Relaxed structures: I41/amd Sn(100) on I-42d ZnSnAs2(101)

4 cells of Sn(100) on 2 of ZnSnAs2(101), with [010] along [010]; the film is strained by +2.7% and +0.2% in the plane and −1.9% along its normal. The learned potential PET-MAD placed the film on the substrate, for up to three pairs of terminations. DFT then relaxed up to 6 Å on each side of the interface, with the rest of the substrate held and the rest of the film rigid, and the same atoms of each slab alone.

The interface (As40Sn52Zn20), relaxed in r2SCAN+rVV10:
112
Lattice="5.8506 0 0 0 13.0893 0 0 0 50.4" pbc="T T F"
As 1.704 2.165 6.943
Zn 0.044 0.653 7.497
Zn 0.465 3.813 8.221
As 1.624 5.968 8.225
As 4.279 12.252 8.308
Sn 2.922 1.294 9.083
Sn 0.326 7.775 9.532
As 1.692 9.927 9.541
As 4.544 3.259 9.788
Sn 2.955 5.232 10.377
Sn 5.843 11.761 10.381
As 1.464 0.705 11.201
As 4.315 7.309 11.241
Zn 0.029 2.613 11.731
Zn 2.841 9.264 11.655
As 1.333 4.598 12.361
As 4.239 11.142 12.368
Zn 2.925 0.01 13.015
Zn 0 6.555 13.015
As 4.388 1.912 13.546
As 1.463 8.457 13.546
Sn 2.925 3.936 14.323
Sn 0 10.481 14.323
As 4.526 5.899 14.978
As 1.6 12.444 14.978
Sn 0 1.318 15.632
Sn 2.925 7.862 15.632
As 1.463 3.342 16.409
As 4.388 9.887 16.409
Zn 0 5.244 16.94
Zn 2.925 11.789 16.94
As 4.25 0.662 17.595
As 1.325 7.207 17.595
Zn 2.925 2.625 18.249
Zn 0 9.17 18.249
As 4.388 4.527 18.78
As 1.463 11.072 18.78
Sn 0 0.007 19.557
Sn 2.925 6.551 19.557
As 1.6 1.97 20.211
As 4.526 8.515 20.211
Sn 0 3.933 20.866
Sn 2.925 10.478 20.866
As 1.463 5.957 21.643
As 4.388 12.502 21.643
Zn 2.925 1.314 22.174
Zn 0 7.859 22.174
As 4.25 3.277 22.828
As 1.325 9.822 22.828
Zn 2.925 5.24 23.482
Zn 0 11.785 23.482
As 1.463 0.597 24.013
As 4.388 7.142 24.013
Sn 0 2.622 24.791
Sn 2.925 9.167 24.791
As 1.6 4.585 25.445
As 4.526 11.13 25.445
Sn 2.925 0.003 26.099
Sn 0 6.548 26.099
As 4.388 2.028 26.877
As 1.463 8.573 26.877
Zn 2.925 3.929 27.408
Zn 0 10.474 27.408
As 4.251 5.873 28.06
As 1.322 12.459 28.059
Zn 2.982 7.86 28.659
Zn 5.784 1.298 28.778
As 1.465 3.184 29.245
As 4.365 9.805 29.231
Sn 5.828 5.179 30.032
Sn 3.003 11.915 30.005
As 1.542 7.216 30.535
As 4.657 0.641 30.864
Sn 0.145 9.324 31.215
Sn 2.798 2.425 31.383
As 4.269 4.537 32.092
As 1.404 11.513 32.079
Zn 2.964 6.555 32.31
As 4.408 8.383 33.043
Zn 3.005 10.257 33.311
Sn 1.763 1.121 33.801
Sn 4.931 4.2 34.733
Sn 4.686 1.057 34.78
Sn 1.946 6.827 34.972
Sn 1.985 3.788 35.219
Sn 4.774 11.219 35.244
Sn 4.932 7.242 35.406
Sn 1.698 10.305 35.654
Sn 4.796 2.211 37.631
Sn 1.869 2.245 37.813
Sn 1.881 5.69 37.786
Sn 4.785 8.945 37.808
Sn 1.845 12.356 37.81
Sn 4.801 5.254 38.046
Sn 1.871 8.69 38.072
Sn 4.764 12.065 38.113
Sn 1.872 0.347 40.741
Sn 4.798 0.773 40.749
Sn 1.872 3.619 40.741
Sn 4.798 4.046 40.749
Sn 1.872 6.892 40.741
Sn 4.798 7.318 40.749
Sn 1.872 10.164 40.741
Sn 4.798 10.59 40.749
Sn 1.864 2.093 43.401
Sn 4.789 2.292 43.416
Sn 1.864 5.365 43.401
Sn 4.789 5.564 43.416
Sn 1.864 8.638 43.401
Sn 4.789 8.836 43.416
Sn 1.864 11.91 43.401
Sn 4.789 12.109 43.416

The strained slab of I41/amd Sn(100) alone (Sn32), relaxed in r2SCAN+rVV10:
32
Lattice="5.8506 0 0 0 13.0893 0 0 0 21.6" pbc="T T F"
Sn 4.791 0.562 6.827
Sn 1.865 0.784 6.752
Sn 1.867 3.746 6.84
Sn 4.792 4.142 6.782
Sn 4.79 7.105 6.822
Sn 1.865 7.33 6.757
Sn 1.865 10.292 6.842
Sn 4.79 10.688 6.78
Sn 4.791 2.329 9.382
Sn 1.865 5.564 9.377
Sn 4.79 8.873 9.378
Sn 1.864 12.111 9.375
Sn 1.866 2.212 9.507
Sn 4.791 5.571 9.513
Sn 1.865 8.757 9.511
Sn 4.789 12.113 9.514
Sn 1.866 0.437 12.259
Sn 4.792 0.864 12.268
Sn 1.866 3.71 12.259
Sn 4.792 4.136 12.268
Sn 1.866 6.982 12.259
Sn 4.792 7.408 12.268
Sn 1.866 10.254 12.259
Sn 4.792 10.681 12.268
Sn 1.858 2.184 14.92
Sn 4.783 2.382 14.935
Sn 1.858 5.456 14.92
Sn 4.783 5.655 14.935
Sn 1.858 8.728 14.92
Sn 4.783 8.927 14.935
Sn 1.858 12.001 14.92
Sn 4.783 12.199 14.935
